Relaxed structures: P-3m1 Ta2C(0001) on Cmcm KCuO2(110)

4 cells of Ta2C(0001) on 1 of KCuO2(110), with [1-100] along [001]; the film is strained by +0.6% and −0.4% in the plane and +0.0% along its normal. The learned potential PET-MAD placed the film on the substrate, for up to three pairs of terminations. DFT then relaxed up to 6 Å on each side of the interface, with the rest of the substrate held and the rest of the film rigid, and the same atoms of each slab alone.

The interface (12 C, 12 Cu, 12 K, 24 O and 24 Ta atoms), relaxed in r2SCAN+rVV10:
84
Lattice="5.4063 0 0 0 6.1815 0 0 0 50.4" pbc="T T F"
K 4.056 0.856 6.989
O 0.019 5.05 7.879
O 2.691 5.05 7.883
Cu 1.355 3.853 8.124
Cu 4.058 3.885 8.128
O 2.718 2.685 8.417
O 5.395 2.684 8.412
K 1.352 0.643 9.436
K 4.056 2.689 11.002
O 0.025 0.595 11.858
O 2.678 0.595 11.858
Cu 1.352 5.602 12.294
Cu 4.055 5.657 12.273
O 2.729 4.483 12.709
O 5.381 4.483 12.709
K 1.352 2.365 13.495
K 4.055 4.209 15.105
O 0.025 2.091 15.89
O 2.678 2.091 15.89
Cu 1.352 0.916 16.326
Cu 4.055 0.972 16.306
O 2.729 5.979 16.742
O 5.381 5.979 16.742
K 1.352 3.862 17.527
K 4.055 5.705 19.137
O 0.025 3.588 19.923
O 2.678 3.588 19.923
Cu 4.055 2.468 20.338
Cu 1.352 2.413 20.359
O 2.729 1.294 20.774
O 5.381 1.294 20.774
K 1.352 5.358 21.56
K 4.055 1.02 23.169
O 0.025 5.084 23.955
O 2.678 5.084 23.955
Cu 1.352 3.909 24.391
Cu 4.055 3.965 24.37
O 2.729 2.845 25.013
O 5.382 2.83 24.958
K 1.33 0.699 25.192
K 4.137 2.129 27.148
K 1.455 3.914 27.399
O 0.218 6.163 27.44
Cu 1.462 0.723 28.483
Cu 4.799 5.936 29.111
O 2.318 1.492 29.884
O 4.922 2.947 29.917
O 2.207 4.428 29.928
Ta 0.43 1.41 31.095
Ta 3.162 2.976 31.094
Ta 0.445 4.513 31.082
Ta 3.105 6.02 31.096
C 4.038 1.405 32.311
C 1.313 2.95 32.316
C 4.034 4.503 32.331
C 1.333 6.047 32.345
Ta 2.24 1.406 33.534
Ta 4.939 2.954 33.546
Ta 2.225 4.501 33.543
Ta 4.938 6.046 33.533
Ta 0.441 1.409 35.995
Ta 3.144 2.954 35.995
Ta 0.441 4.5 35.995
Ta 3.144 6.045 35.995
C 4.045 1.41 37.247
C 1.342 2.955 37.247
C 4.045 4.501 37.247
C 1.342 6.046 37.247
Ta 2.244 1.41 38.5
Ta 4.947 2.955 38.5
Ta 2.244 4.5 38.5
Ta 4.947 6.046 38.5
Ta 0.451 1.41 40.915
Ta 3.154 2.955 40.915
Ta 0.451 4.501 40.915
Ta 3.154 6.046 40.915
C 4.056 1.411 42.157
C 1.353 2.956 42.157
C 4.056 4.502 42.157
C 1.353 6.047 42.157
Ta 2.252 1.411 43.422
Ta 4.955 2.956 43.422
Ta 2.252 4.501 43.422
Ta 4.955 6.047 43.422

The slab of Cmcm KCuO2(110) alone (12 Cu, 12 K and 24 O atoms), relaxed in r2SCAN+rVV10:
48
Lattice="5.4063 0 0 0 6.1815 0 0 0 35.84" pbc="T T F"
K 4.056 0.856 6.576
O 0.019 5.05 7.466
O 2.691 5.05 7.47
Cu 1.355 3.853 7.711
Cu 4.058 3.885 7.715
O 2.718 2.685 8.004
O 5.395 2.684 7.999
K 1.352 0.643 9.023
K 4.056 2.689 10.589
O 0.025 0.595 11.445
O 2.678 0.595 11.445
Cu 1.352 5.602 11.881
Cu 4.055 5.657 11.86
O 2.729 4.483 12.296
O 5.381 4.483 12.296
K 1.352 2.365 13.082
K 4.055 4.209 14.692
O 0.025 2.091 15.477
O 2.678 2.091 15.477
Cu 1.352 0.916 15.913
Cu 4.055 0.972 15.893
O 2.729 5.979 16.329
O 5.381 5.979 16.329
K 1.352 3.862 17.114
K 4.055 5.705 18.724
O 0.025 3.588 19.51
O 2.678 3.588 19.51
Cu 1.352 2.413 19.946
Cu 4.055 2.468 19.925
O 2.729 1.294 20.361
O 5.381 1.294 20.361
K 1.352 5.358 21.147
K 4.055 1.02 22.756
O 0.025 5.084 23.542
O 2.678 5.084 23.542
Cu 1.352 3.909 23.978
Cu 4.055 3.965 23.957
O 2.728 2.799 24.391
O 5.381 2.799 24.392
K 1.351 0.703 25.245
K 4.051 2.72 26.827
O 0.014 0.676 27.799
O 2.68 0.676 27.799
Cu 1.347 5.656 28.099
Cu 4.05 5.691 28.101
O 2.712 4.497 28.369
O 5.387 4.497 28.369
K 1.347 2.513 29.228

The strained slab of P-3m1 Ta2C(0001) alone (12 C and 24 Ta atoms), relaxed in r2SCAN+rVV10:
36
Lattice="5.4063 0 0 0 6.1815 0 0 0 25.6" pbc="T T F"
Ta 0.409 1.413 6.633
Ta 3.113 2.958 6.633
Ta 0.409 4.504 6.633
Ta 3.113 6.049 6.633
C 4.017 1.413 7.851
C 1.313 2.958 7.851
C 4.017 4.504 7.851
C 1.313 6.049 7.851
Ta 2.221 1.413 9.095
Ta 4.924 2.958 9.095
Ta 2.221 4.504 9.095
Ta 4.924 6.049 9.095
Ta 0.423 1.413 11.549
Ta 3.127 2.959 11.549
Ta 0.423 4.504 11.549
Ta 3.127 6.049 11.549
C 4.028 1.414 12.801
C 1.325 2.959 12.801
C 4.028 4.505 12.801
C 1.325 6.05 12.801
Ta 2.227 1.414 14.053
Ta 4.93 2.959 14.053
Ta 2.227 4.505 14.053
Ta 4.93 6.05 14.053
Ta 0.433 1.414 16.468
Ta 3.137 2.959 16.468
Ta 0.433 4.505 16.468
Ta 3.137 6.05 16.468
C 4.04 1.415 17.71
C 1.336 2.96 17.71
C 4.04 4.506 17.71
C 1.336 6.051 17.71
Ta 2.235 1.415 18.975
Ta 4.938 2.96 18.975
Ta 2.235 4.505 18.975
Ta 4.938 6.051 18.975
